Relaxed structures: Fm-3m ThSe(100) on Fm-3m Cu(111)

5 cells of ThSe(100) on 15 of Cu(111), with [031] along [3-41]; the film is strained by −1.0% and −4.8% in the plane and +1.4% along its normal. The learned potential PET-MAD placed the film on the substrate, for up to three pairs of terminations. DFT then relaxed up to 6 Å on each side of the interface, with the rest of the substrate held and the rest of the film rigid, and the same atoms of each slab alone.

The interface (90 Cu, 20 Se and 20 Th atoms), relaxed in r2SCAN+rVV10:
130
Lattice="-2.5239 8.7432 0 -8.8338 -2.1858 0 0 0 35.84" pbc="T T F"
Cu -7.571 -1.462 6.773
Cu -8.833 0.724 6.773
Cu -6.309 0.724 6.773
Cu -3.785 0.724 6.773
Cu -1.261 0.724 6.773
Cu -10.095 2.909 6.773
Cu -7.571 2.909 6.773
Cu -5.047 2.909 6.773
Cu -2.523 2.909 6.773
Cu -8.833 5.095 6.773
Cu -6.309 5.095 6.773
Cu -3.785 5.095 6.773
Cu -7.571 7.281 6.773
Cu -5.047 7.281 6.773
Cu -2.523 7.281 6.773
Cu -8.834 -0.734 8.801
Cu -6.31 -0.734 8.801
Cu -3.786 -0.734 8.801
Cu -7.572 1.452 8.801
Cu -5.048 1.452 8.801
Cu -2.524 1.452 8.801
Cu -8.834 3.638 8.801
Cu -6.31 3.638 8.801
Cu -3.786 3.638 8.801
Cu -1.262 3.638 8.801
Cu -10.096 5.823 8.801
Cu -7.572 5.824 8.801
Cu -5.048 5.824 8.801
Cu -2.524 5.824 8.801
Cu -3.786 8.009 8.801
Cu -8.829 -2.184 10.833
Cu -7.567 0.002 10.833
Cu -5.043 0.002 10.833
Cu -2.519 0.002 10.833
Cu -8.829 2.188 10.833
Cu -6.305 2.188 10.833
Cu -3.781 2.188 10.833
Cu -1.257 2.188 10.833
Cu -10.091 4.374 10.833
Cu -7.567 4.374 10.833
Cu -5.043 4.374 10.833
Cu -2.519 4.374 10.833
Cu -8.829 6.559 10.833
Cu -6.305 6.559 10.833
Cu -3.781 6.559 10.833
Cu -7.559 -1.463 12.879
Cu -8.828 0.721 12.885
Cu -6.302 0.731 12.887
Cu -3.778 0.72 12.879
Cu -1.252 0.729 12.893
Cu -10.083 2.919 12.874
Cu -7.563 2.911 12.896
Cu -5.04 2.915 12.882
Cu -2.514 2.915 12.887
Cu -8.822 5.095 12.901
Cu -6.299 5.104 12.873
Cu -3.778 5.095 12.904
Cu -7.565 7.284 12.895
Cu -5.035 7.283 12.888
Cu -2.518 7.286 12.884
Cu -8.799 -0.747 14.925
Cu -6.303 -0.72 14.936
Cu -3.76 -0.742 14.927
Cu -7.571 1.433 14.938
Cu -2.527 1.448 14.922
Cu -5.021 1.459 14.919
Cu -3.771 3.614 14.946
Cu -6.297 3.664 14.916
Cu -1.243 3.666 14.916
Cu -10.084 5.828 14.924
Cu -7.547 5.822 14.939
Cu -5.037 5.829 14.941
Cu -2.502 5.827 14.924
Cu -3.766 8.017 14.947
Cu -8.813 3.629 14.952
Cu -6.282 2.192 16.888
Cu -1.243 2.181 16.867
Cu -8.814 6.544 16.95
Cu -5.019 -0.003 16.95
Cu -2.511 0.007 16.998
Cu -10.081 4.388 16.965
Cu -7.555 4.356 17.015
Cu -5.021 4.36 16.983
Cu -2.507 4.366 16.971
Cu -3.755 6.521 16.977
Cu -11.318 6.565 17.021
Cu -6.288 6.584 17.008
Cu -7.568 0.011 17.065
Cu -8.796 2.169 17.053
Cu -3.758 2.173 17.086
Se -6.626 5.352 19.501
Se -3.599 7.986 19.493
Se -6.882 -0.328 19.605
Se -9.656 2.729 19.559
Th -0.958 2.078 19.674
Se -3.851 2.297 19.668
Th -6.745 2.513 19.701
Th -3.983 -0.548 19.781
Th -3.721 5.141 19.775
Th -9.528 5.572 19.778
Th -9.664 2.745 22.543
Th -6.63 5.363 22.52
Th -3.587 7.97 22.516
Th -6.865 -0.337 22.566
Th -3.85 2.297 22.593
Se -0.939 2.077 22.929
Se -6.761 2.516 22.936
Se -3.96 -0.547 22.963
Se -3.733 5.139 22.965
Se -9.525 5.574 22.971
Se -6.881 -0.326 25.546
Se -3.852 2.296 25.546
Se -9.657 2.734 25.546
Se -6.628 5.357 25.546
Se -3.6 7.98 25.546
Th -3.977 -0.545 26.037
Th -0.949 2.078 26.037
Th -6.754 2.515 26.037
Th -3.725 5.138 26.037
Th -9.53 5.575 26.037
Th -6.877 -0.346 28.471
Th -3.849 2.277 28.471
Th -9.654 2.714 28.471
Th -6.625 5.337 28.471
Th -3.596 7.96 28.471
Se -3.976 -0.565 29.191
Se -0.947 2.058 29.191
Se -6.752 2.496 29.191
Se -3.723 5.119 29.191
Se -9.528 5.556 29.191

The strained slab of Fm-3m ThSe(100) alone (20 Se and 20 Th atoms), relaxed in r2SCAN+rVV10:
40
Lattice="-2.5239 8.7432 0 -8.8338 -2.1858 0 0 0 23.04" pbc="T T F"
Se -6.929 -0.237 6.608
Se -3.901 2.386 6.608
Se -9.706 2.823 6.608
Se -6.677 5.446 6.608
Se -3.648 8.069 6.608
Th -4.027 -0.456 7.355
Th -0.998 2.167 7.355
Th -6.803 2.604 7.355
Th -3.774 5.227 7.355
Th -9.579 5.664 7.355
Th -6.931 -0.237 9.808
Th -3.902 2.386 9.808
Th -9.707 2.823 9.808
Th -6.679 5.446 9.808
Th -3.65 8.069 9.808
Se -4.029 -0.456 10.343
Se -1 2.167 10.343
Se -6.805 2.605 10.343
Se -3.776 5.228 10.343
Se -9.581 5.665 10.343
Se -6.933 -0.235 12.857
Se -3.904 2.388 12.857
Se -9.709 2.825 12.857
Se -6.68 5.448 12.857
Se -3.652 8.071 12.857
Th -4.029 -0.454 13.348
Th -1.001 2.169 13.348
Th -6.806 2.606 13.348
Th -3.777 5.229 13.348
Th -9.582 5.666 13.348
Th -6.929 -0.255 15.781
Th -3.901 2.368 15.781
Th -9.706 2.805 15.781
Th -6.677 5.428 15.781
Th -3.648 8.051 15.781
Se -4.028 -0.473 16.502
Se -0.999 2.15 16.502
Se -6.804 2.587 16.502
Se -3.776 5.21 16.502
Se -9.581 5.647 16.502
